Relaxed surfaces of CuAg15Pt8 (Cm)

Miller indices refer to the conventional cell with roughly a = 11.2 Å, b = 9.3 Å, c = 7.5 Å, beta = 100.7°. A slab's termination, or an adsorbate's site, needn't be the most stable one. Unless it was free, the lattice is the bulk crystal's, which may come from another functional.

A (001) slab (30 Ag, 2 Cu and 16 Pt atoms), relaxed in r2SCAN+rVV10 with the first 16 atoms held:
48
Lattice="7.278 0 0 -1.2669 7.1669 0 0 0 27.5585" pbc="T T F"
Pt 2.525 0.874 12.128
Pt 0.415 2.641 12.128
Pt 5.59 4.528 12.128
Pt 3.482 6.299 12.128
Cu 7.275 0.002 12.988
Ag 5.159 1.777 12.96
Ag 3.004 3.585 12.966
Ag 0.848 5.393 12.96
Ag 3.636 0.003 14.585
Ag 1.487 1.783 14.571
Ag 6.642 3.586 14.585
Ag 4.514 5.392 14.571
Pt 6.222 0.886 15.393
Pt 4.07 2.69 15.434
Pt 1.932 4.484 15.439
Pt -0.217 6.287 15.385
Ag 2.571 0.897 7.266
Ag 0.432 2.691 7.267
Ag 5.575 4.479 7.266
Ag 3.436 6.273 7.267
Pt 7.276 0.002 7.995
Pt 5.141 1.792 8.006
Pt 3.003 3.586 7.999
Pt 0.866 5.378 8.008
Ag 3.637 0.002 9.705
Ag 1.505 1.799 9.689
Ag 6.642 3.586 9.705
Ag 4.501 5.372 9.689
Ag 6.222 0.886 10.498
Ag 4.075 2.687 10.494
Ag 1.931 4.484 10.495
Ag -0.216 6.285 10.499
Ag 2.567 0.904 17.07
Ag 0.429 2.69 17.087
Ag 5.568 4.481 17.07
Ag 3.437 6.276 17.087
Ag 7.27 0.007 17.82
Ag 0.862 5.381 17.824
Ag 5.14 1.793 17.859
Ag 3.001 3.587 17.874
Pt 1.483 1.744 19.574
Pt -0.624 3.639 19.572
Pt 4.552 5.403 19.574
Pt 2.319 7.148 19.572
Cu -0.205 6.276 20.008
Ag 6.226 0.882 20.268
Ag 4.07 2.691 20.278
Ag 1.909 4.503 20.273

A (010) slab (45 Ag, 3 Cu and 24 Pt atoms), relaxed in r2SCAN+rVV10 with the first 24 atoms held:
72
Lattice="7.5005 0 0 2.067 10.9593 0 0 0 26.1407" pbc="T T F"
Ag 4.293 0.617 11.877
Ag 6.963 1.547 11.877
Pt 2.111 2.459 11.877
Ag 4.813 3.365 11.877
Cu 7.503 4.256 11.877
Pt 2.612 5.161 11.877
Ag 5.324 6.062 11.877
Ag 7.988 6.977 11.877
Pt 3.185 7.908 11.877
Ag 5.852 8.82 11.877
Ag 8.515 9.741 11.877
Pt 3.697 10.652 11.877
Ag 1.055 1.22 14.215
Ag 3.74 2.131 14.212
Pt 6.403 3.063 14.167
Ag 1.557 3.96 14.199
Ag 4.241 4.871 14.218
Pt 6.913 5.768 14.169
Ag 2.089 6.7 14.216
Ag 4.773 7.61 14.219
Ag 2.591 9.439 14.232
Ag 5.275 10.351 14.213
Pt 5.88 0.288 14.262
Pt 7.437 8.543 14.264
Ag 4.27 0.592 7.142
Ag 5.291 6.106 7.149
Ag 5.828 8.846 7.139
Ag 6.991 1.477 7.189
Pt 2.148 2.421 7.24
Ag 4.782 3.349 7.154
Ag 7.519 4.253 7.207
Pt 2.662 5.179 7.239
Ag 8.039 7.034 7.188
Pt 3.147 7.951 7.244
Pt 3.652 10.634 7.244
Cu 8.652 9.716 7.453
Pt 5.867 0.305 9.477
Ag 3.739 2.133 9.535
Ag 4.244 4.871 9.53
Ag 2.091 6.7 9.548
Ag 4.782 7.606 9.524
Pt 7.421 8.537 9.475
Ag 5.29 10.353 9.528
Ag 1.058 1.221 9.55
Pt 6.388 3.064 9.558
Ag 1.557 3.961 9.567
Pt 6.901 5.775 9.554
Ag 2.63 9.434 9.588
Ag 4.272 0.586 16.549
Ag 6.953 1.498 16.523
Ag 4.803 3.343 16.548
Ag 7.479 4.261 16.527
Ag 5.31 6.099 16.55
Ag 7.996 7.023 16.524
Ag 5.825 8.845 16.55
Cu 8.512 9.737 16.538
Pt 2.158 2.423 16.586
Pt 2.674 5.169 16.589
Pt 3.148 7.935 16.583
Pt 3.651 10.639 16.583
Pt 5.875 0.276 18.77
Pt 6.383 3.043 18.837
Pt 6.899 5.793 18.835
Pt 7.435 8.551 18.77
Ag 1.007 1.229 18.906
Ag 3.761 2.119 18.943
Ag 1.525 3.966 18.906
Ag 4.272 4.864 18.949
Ag 2.042 6.704 18.906
Ag 4.789 7.61 18.935
Ag 2.55 9.446 18.875
Ag 5.293 10.348 18.942

A (20-1) slab (45 Ag, 3 Cu and 24 Pt atoms), relaxed in r2SCAN+rVV10 with the first 24 atoms held:
72
Lattice="9.354 0 0 -4.677 8.4764 0 0 0 27.3628" pbc="T T F"
Pt 0 7.133 12.049
Ag 0 1.517 12.085
Ag 4.677 1.497 12.101
Ag 0 4.337 12.061
Ag 4.677 4.313 12.104
Pt 4.677 7.165 12.09
Ag 2.336 0.087 12.881
Ag 7.018 0.087 12.881
Pt 2.387 2.905 12.899
Pt 6.967 2.905 12.899
Ag -2.339 5.739 12.884
Ag 2.339 5.739 12.884
Ag 0 0.122 14.517
Ag 4.677 0.143 14.489
Ag 0 2.954 14.51
Cu 4.677 2.973 14.52
Pt 4.677 5.743 14.512
Pt 0 5.795 14.514
Pt 2.385 1.545 15.292
Pt 6.969 1.545 15.292
Ag -2.355 4.351 15.299
Ag 2.355 4.351 15.299
Ag -2.342 7.198 15.314
Ag 2.342 7.198 15.314
Ag 0 4.239 7.231
Ag 4.677 4.239 7.223
Ag 4.677 7.03 7.286
Pt 0 1.361 7.426
Pt 4.677 1.354 7.438
Ag 0 7.008 7.372
Ag 2.342 2.806 7.8
Ag 7.012 2.806 7.8
Ag -2.344 8.426 7.893
Ag 2.344 8.426 7.893
Pt -2.299 5.574 8.069
Pt 2.299 5.574 8.069
Ag 0 2.938 9.647
Pt 4.677 0.02 9.717
Pt 0 0.059 9.719
Ag 4.677 2.903 9.675
Cu 0 5.719 9.726
Ag 4.677 5.697 9.69
Ag 2.34 1.487 10.395
Ag 7.014 1.487 10.395
Pt -2.297 4.283 10.438
Pt 2.297 4.283 10.438
Ag -2.322 7.113 10.428
Ag 2.322 7.113 10.428
Ag 0 1.569 16.944
Ag 4.677 1.577 16.927
Pt 4.677 4.383 16.913
Pt 0 4.432 16.962
Ag 0 7.228 16.998
Ag 4.677 7.19 16.998
Pt 2.31 0.174 17.676
Pt 7.044 0.174 17.676
Ag 2.34 2.992 17.725
Ag 7.014 2.992 17.725
Ag -2.338 5.787 17.735
Ag 2.338 5.787 17.735
Cu 0 0.237 19.308
Pt 0 3.059 19.353
Pt 4.677 3.097 19.358
Ag 4.677 0.263 19.495
Ag 0 5.897 19.589
Ag 4.677 5.875 19.569
Pt -2.423 7.364 19.955
Pt 2.423 7.364 19.955
Ag 2.27 1.624 20.117
Ag 7.084 1.624 20.117
Ag -2.331 4.453 20.187
Ag 2.331 4.453 20.187

A (021) slab (45 Ag, 3 Cu and 24 Pt atoms), relaxed in r2SCAN+rVV10 with the first 24 atoms held:
72
Lattice="9.6811 0 0 4.8587 10.056 0 0 0 25.1498" pbc="T T F"
Ag 11.198 3.844 11.149
Ag 8.808 8.827 11.149
Ag 2.738 1.31 11.152
Cu 10.025 6.345 11.164
Ag 7.586 2.086 11.365
Ag 6.367 4.591 11.362
Ag 5.171 7.112 11.371
Ag 13.639 9.621 11.358
Pt 11.256 8.459 12.448
Pt 5.225 0.951 12.477
Pt 4.014 3.466 12.474
Pt 12.45 5.984 12.453
Pt 8.859 4.26 12.637
Pt 7.667 6.741 12.639
Pt 10.034 1.692 12.717
Pt 6.401 9.266 12.719
Ag 7.699 0.566 13.787
Ag 6.49 3.1 13.791
Ag 5.269 5.623 13.784
Ag 4.061 8.146 13.785
Ag 2.823 1.347 14.001
Ag 11.317 3.872 13.994
Ag 10.109 6.383 13.972
Ag 8.905 8.9 13.995
Ag 3.798 4.865 7.288
Ag 12.256 7.409 7.307
Ag 11.036 9.962 7.29
Ag 8.61 5.667 7.443
Ag 1.336 0.634 7.45
Ag 9.826 3.156 7.461
Ag 7.428 8.19 7.46
Cu 5.016 2.399 7.613
Pt 7.465 2.053 8.464
Pt 6.275 4.522 8.462
Pt 5.093 7.06 8.479
Pt 13.551 9.583 8.479
Pt 3.827 0.306 8.656
Pt 2.636 2.783 8.654
Pt 11.066 5.31 8.735
Pt 9.874 7.799 8.74
Ag 9.929 1.668 9.843
Ag 8.729 4.199 9.842
Ag 7.539 6.677 9.844
Ag 6.318 9.202 9.846
Ag 3.901 4.956 10.05
Ag 5.106 2.44 10.119
Ag 12.358 7.457 10.064
Ag 11.171 9.986 10.05
Cu 0.495 0.235 15.077
Ag 8.962 2.715 15.084
Ag 7.746 5.257 15.087
Ag 6.529 7.794 15.084
Ag 5.328 1.004 15.305
Ag 4.121 3.516 15.307
Ag 2.916 6.032 15.299
Ag 11.381 8.539 15.295
Pt 1.737 2.362 16.419
Pt 7.799 9.926 16.426
Pt 10.239 4.908 16.464
Pt 9.04 7.418 16.47
Pt 7.8 0.622 16.603
Pt 4.172 8.202 16.597
Pt 6.549 3.132 16.67
Pt 5.341 5.656 16.665
Ag 4.201 2.012 17.688
Ag 3.008 4.52 17.69
Ag 11.532 7.065 17.688
Ag 10.301 9.578 17.68
Ag 0.578 0.275 17.782
Ag 9.051 2.791 17.852
Ag 7.842 5.301 17.853
Ag 6.643 7.814 17.853
